Relaxed crystal structures

InGa2P3 (I-4m2), relaxed in r2SCAN+rVV10:
{"group": "I-4m2", "cell": {"a": 3.937, "c": 16.861}, "sites": [["In", "2a", 0, 0, 0], ["Ga", "4e", 0, 0, 0.329], ["P", "4f", 0, 0.5, 0.093], ["P", "2d", 0, 0.5, 0.75]]}

InGa2P3 (P3m1), relaxed in r2SCAN+rVV10:
{"group": "P3m1", "cell": {"a": 3.946, "c": 9.717}, "sites": [["In", "1a", 0, 0, 0], ["P", "1a", 0, 0, 0.2615], ["Ga", "1b", "1/3", "2/3", 0.3386], ["P", "1b", "1/3", "2/3", 0.5812], ["Ga", "1c", "2/3", "1/3", 0.6578], ["P", "1c", "2/3", "1/3", 0.8989]]}

InGa2P3 (Cmc21), relaxed in r2SCAN+rVV10:
{"group": "Cmc2_1", "cell": {"a": 11.808, "b": 6.821, "c": 6.474}, "sites": [["In", "4a", 0, 0.3279, 0], ["Ga", "8b", 0.1695, 0.8365, -0.0002], ["P", "4a", 0, 0.3135, 0.3922], ["P", "8b", 0.1767, 0.8428, 0.3656]]}

InGaP2 (Pmc21), relaxed in r2SCAN+rVV10:
{"group": "Pmc2_1", "cell": {"a": 3.975, "b": 6.937, "c": 6.575}, "sites": [["In", "2a", 0, 0.3286, 0], ["Ga", "2b", 0.5, 0.838, -0.0024], ["P", "2a", 0, 0.3202, 0.3872], ["P", "2b", 0.5, 0.8499, 0.3575]]}
